Relaxed structures: amorphous SiO2/HfO2 with an oxide layer of 50% Ga and 50% Ge

Each slab has the added oxide between SiO2 below and HfO2 above. Learned potentials melted, quenched and relaxed it. DFT then relaxed only its middle, for up to 12 steps.

A slab (Ga4Ge4Hf24O110Si24), relaxed in r2SCAN:
166
Lattice="10.5 0 0 0 10.5 0 0 0 29" pbc="T T F"
O 4.651 5.591 5.348
O 7.371 4.934 5.377
O 1.428 1.684 5.624
O 9.384 2.866 5.618
O 2.756 3.813 5.585
O 6.246 7.569 5.563
O 9.777 0.232 5.888
Si 6.162 5.963 5.866
O 4.251 1.66 6.05
Si 10.389 1.69 6.192
O 6.855 2.518 6.228
Si 8.045 3.649 6.205
Si 3.29 5.213 6.167
O 2.093 6.323 6.179
O 6.211 10.37 6.189
Si 2.782 2.344 6.272
O 8.3 8.687 6.337
O 0.492 8.458 6.527
Si 6.706 8.83 6.509
Si 5.757 1.38 6.664
Si 9.676 9.382 6.772
Si 1.117 7.121 7.218
O 6.214 5.723 7.471
O 8.59 4.231 7.645
O 3.717 4.89 7.697
O 10.267 6.33 7.704
O 10.495 1.789 7.824
O 2.528 2.356 7.891
O 6.161 8.542 8.006
O 5.701 1.542 8.276
O 9.468 9.701 8.342
O 0.676 4.146 8.508
Si 9.78 4.975 8.47
Si 5.046 5.304 8.503
O 2.06 7.514 8.489
Si 1.121 2.605 8.665
O 5.201 3.899 9.372
Si 6.115 8.035 9.511
O 5.212 6.585 9.58
Si 5.254 2.261 9.654
O 7.753 7.958 9.815
Si 9.143 8.897 9.757
O 4.059 1.206 10.049
O 9.305 5.314 9.966
Si 1.715 8.113 9.984
O 0.087 8.227 10.081
O 1.25 2.167 10.192
O 2.604 9.468 10.213
O 5.257 9.15 10.32
Si 4.01 10.19 10.695
O 6.278 2.144 10.906
O 8.858 9.888 10.986
O 2.1 7.014 11.079
O 2.793 4.114 11.201
Si 1.54 3.126 11.466
Si 9.394 4.873 11.52
Ga 3.231 5.786 11.571
O 0.17 3.92 11.772
O 7.984 4.178 11.894
Ge 7.27 2.641 12.229
O 8.52 1.464 12.331
O 4.16 10.477 12.257
O 9.584 6.114 12.543
Si 8.585 10.362 12.48
O 1.869 2.156 12.709
O 4.403 6.261 12.805
O 7.262 9.609 13.137
O 9.797 10.128 13.519
O 1.881 9.183 13.73
O 6.599 2.655 13.83
Ga 3.372 10.131 13.792
Si 9.463 6.03 14.161
Si 1.904 2.252 14.312
O 4.751 8.729 14.267
Ge 4.247 6.955 14.373
O 7.966 6.498 14.487
Ge 6.359 9.478 14.623
O 3.191 1.298 14.764
O 2.178 3.753 14.833
O 9.982 4.646 14.829
Si 9.901 0.453 14.923
O 0.566 1.571 14.899
O 0.089 6.975 14.893
O 2.662 6.747 15.112
O 8.491 1.165 15.181
Si 7.027 1.879 15.219
O 5.995 0.549 15.271
O 5.39 6.183 15.384
Hf 1.322 8.527 15.464
Hf 1.229 5.26 15.643
Ge 6.991 6.636 15.917
O 6.915 8.482 15.99
O 10.279 9.784 16.003
O 2.886 9.595 16.2
O 6.945 2.865 16.441
Ga 3.196 0.942 16.64
O 7.335 5.613 17.224
O 2.093 2.195 17.405
O 1.219 7.833 17.523
O 1.481 5.074 17.575
O 4.474 0.212 17.784
O 4.687 2.751 17.894
O 4.579 5.229 17.913
Hf 6.293 4.005 18.031
O 8.496 7.867 18.006
O 4.935 8.124 18.033
O 8.324 10.449 17.982
Hf 10.064 9.223 18.244
O 1.34 10.307 18.173
Hf 3.05 3.847 18.319
Hf 6.768 8.996 18.318
Hf 3.074 9.085 18.311
O 10.076 2.372 19.104
O 6.739 2.402 19.298
Hf 1.179 6.417 19.34
Hf 4.825 1.339 19.443
Hf 8.442 1.339 19.445
Hf 1.264 1.356 19.414
Hf 4.888 6.553 19.439
O 2.967 7.54 19.555
Ga 8.603 6.786 19.667
O 6.748 7.551 19.703
O 10.286 7.876 19.74
O 3.008 2.438 19.797
O 6.32 5.011 19.841
O 9.932 5.375 19.791
O 6.403 10.353 19.819
O 2.848 5.089 19.894
O 3.177 10.355 19.912
O 10.02 10.456 19.923
O 1.268 1.06 21.53
O 4.762 1.058 21.524
O 8.271 1.061 21.523
O 1.268 6.308 21.527
O 4.766 6.309 21.527
O 8.269 6.312 21.524
O 1.266 3.786 21.721
O 4.763 3.788 21.716
O 8.265 3.789 21.717
O 1.268 9.035 21.718
O 4.764 9.037 21.723
O 8.268 9.041 21.719
Hf 3.015 4.907 22.012
Hf 6.515 4.906 22.01
Hf 10.015 4.906 22.01
Hf 3.016 10.156 22.016
Hf 6.516 10.155 22.01
Hf 10.019 10.157 22.011
Hf 1.265 2.322 23.112
Hf 4.764 2.321 23.106
Hf 8.265 2.32 23.105
Hf 1.266 7.571 23.11
Hf 4.766 7.57 23.111
Hf 8.267 7.573 23.107
O 3.017 1.033 23.485
O 6.517 1.031 23.476
O 10.016 1.032 23.482
O 3.016 3.474 23.538
O 6.513 3.471 23.532
O 10.013 3.473 23.536
O 3.015 6.281 23.482
O 6.517 6.282 23.479
O 10.016 6.283 23.479
O 3.014 8.723 23.543
O 6.516 8.722 23.535
O 10.017 8.724 23.536

A slab (Ga4Ge4Hf24O110Si24), relaxed in r2SCAN:
166
Lattice="10.5 0 0 0 10.5 0 0 0 29" pbc="T T F"
O 0.847 8.879 5.27
O 0.932 1.259 5.486
O 0.265 6.257 5.597
O 2.784 7.264 5.612
Si 1.23 7.497 6.04
Si 0.783 10.255 6.121
O 1.045 3.868 6.191
O 5.348 8.243 6.222
O 8.918 4.305 6.259
O 4.71 5.647 6.35
Si 10.377 4.962 6.504
Si 4.135 7.156 6.469
Si 1.398 2.364 6.615
O 9.794 10.191 6.717
O 8.168 1.87 6.841
O 2.973 2.084 6.916
O 4.761 0.127 7.006
O 6.418 3.913 7.037
O 2.071 10.156 7.139
Si 7.937 3.423 7.214
O 7.31 9.97 7.222
Si 5.804 9.42 7.29
Si 8.584 0.428 7.464
Si 3.33 0.616 7.546
Si 5.347 4.935 7.666
O 1.03 7.616 7.67
O 0.608 2.029 7.996
O 3.703 7.353 8.028
O 10.328 5.417 8.066
O 4.253 4.157 8.575
O 5.888 6.121 8.688
O 8.192 3.64 8.787
Si 0.256 6.779 8.835
O 5.713 8.797 8.794
O 9.165 0.664 8.986
Si 4.938 7.411 9.085
O 3.46 0.611 9.153
Si 0.032 1.397 9.348
O 9.429 7.623 9.357
O 1.059 0.431 10.054
O 1.242 6.463 10.11
Si 8.983 3.648 10.204
Si 3.911 3.958 10.161
O 10.152 2.54 10.364
O 2.283 4.091 10.376
Si 2.587 0.179 10.463
O 9.919 4.912 10.576
O 4.645 2.614 10.673
O 4.692 7.527 10.658
Si 8.851 8.296 10.723
O 7.708 9.479 10.677
Si 1.036 5.043 10.951
O 4.703 5.012 11.095
O 2.429 9.166 11.099
O 7.867 3.302 11.3
O 10.054 9.033 11.465
O 5.56 0.313 11.594
O 3.061 1.034 11.743
O 8.221 7.157 11.724
Si 4.697 6.422 11.822
Si 4.577 1.578 11.92
Si 7.022 10.231 11.962
Ge 1.073 9.14 12.222
O 7.802 0.983 12.631
O 1.08 4.962 12.558
O 3.335 6.542 12.628
Si 8.174 2.579 12.734
O 5.92 6.593 12.874
Si 7.29 7.447 13.022
O 0.868 0.144 13.08
O 9.719 2.611 13.135
O 6.958 9.043 13.106
O 1.106 7.773 13.313
O 4.751 2.163 13.406
O 7.32 3.466 13.773
Ga 0.275 3.914 13.802
Si 2.546 7.238 13.817
O 3.343 8.614 14.236
O 8.007 7.063 14.436
Ge 0.92 1.002 14.55
Ga 5.848 2.933 14.592
O 1.276 2.682 14.772
O 2.515 6.248 15.084
O 9.916 4.822 15.177
Ge 9.088 6.25 15.546
O 10.015 0.418 15.609
O 2.069 0.278 15.729
O 5.14 10.235 15.706
O 5.086 4.199 15.797
Ge 4.055 8.885 15.78
O 10.251 7.563 15.948
Ga 4.003 5.701 15.99
O 5.01 7.352 16.102
Ga 9.539 9.244 16.059
O 6.815 2.212 16.16
O 7.94 9.153 17.035
Hf 6.43 0.411 17.055
O 8.085 6.132 17.062
O 2.925 8.682 17.187
Hf 1.25 0.678 17.447
O 2.754 5.453 17.474
O 2.471 2.361 17.605
Hf 6.114 3.648 17.61
O 10.44 2.269 17.744
O 0.157 5.668 17.795
Hf 1.216 7.425 17.84
Hf 6.409 7.434 17.796
O 0.137 9.3 17.755
O 5.192 1.87 17.893
O 5.47 5.602 17.895
O 5.534 9.243 18.021
Hf 1.261 3.917 18.082
O 7.866 3.83 18.647
O 7.841 0.617 18.689
O 2.49 0.22 18.977
Hf 9.038 5.728 19.021
Hf 9.018 9.284 19.119
Hf 3.699 2.02 19.227
Hf 9.065 2.168 19.186
Hf 3.835 5.624 19.227
Hf 3.85 9.152 19.177
O 2.523 7.362 19.332
O 7.829 7.479 19.254
O 5.027 3.801 19.537
O 10.304 7.476 19.504
O 2.485 3.966 19.598
O 5.064 7.366 19.606
O 10.179 0.425 19.7
O 10.244 3.975 19.652
O 4.843 0.372 19.808
O 3.844 2.164 21.296
O 9.091 2.163 21.293
O 3.838 5.656 21.298
O 9.088 5.656 21.3
O 3.842 9.155 21.3
O 9.09 9.153 21.298
O 1.116 2.159 21.493
O 6.367 2.158 21.488
O 1.114 5.658 21.502
O 6.365 5.657 21.495
O 1.116 9.155 21.496
O 6.366 9.156 21.493
Hf 0.004 0.408 21.78
Hf 5.254 0.408 21.782
Hf 0.001 3.907 21.785
Hf 5.25 3.907 21.781
Hf 0.001 7.407 21.788
Hf 5.251 7.405 21.782
Hf 2.588 2.158 22.88
Hf 7.838 2.158 22.877
Hf 2.587 5.656 22.885
Hf 7.836 5.656 22.883
Hf 2.587 9.156 22.884
Hf 7.836 9.156 22.881
O 9.13 0.41 23.247
O 1.441 0.408 23.306
O 3.881 0.409 23.252
O 6.691 0.409 23.306
O 1.438 3.906 23.312
O 3.879 3.907 23.255
O 6.689 3.906 23.306
O 9.13 3.906 23.257
O 1.438 7.409 23.316
O 3.878 7.406 23.253
O 6.688 7.408 23.309
O 9.128 7.407 23.258
